Relaxed crystal structures

SrYSi2 (Amm2), relaxed in r2SCAN:
{"group": "Amm2", "cell": {"a": 3.914, "b": 4.473, "c": 11.197}, "sites": [["Y", "2a", 0, 0, 0.138], ["Sr", "2b", 0.5, 0, 0.859], ["Si", "2a", 0, 0, 0.445], ["Si", "2b", 0.5, 0, 0.5799]]}

NaYSi2 (Amm2), relaxed in r2SCAN:
{"group": "Amm2", "cell": {"a": 3.844, "b": 4.434, "c": 10.335}, "sites": [["Y", "2a", 0, 0, 0.138], ["Na", "2b", 0.5, 0, 0.8608], ["Si", "2a", 0, 0, 0.4373], ["Si", "2b", 0.5, 0, 0.5769]]}
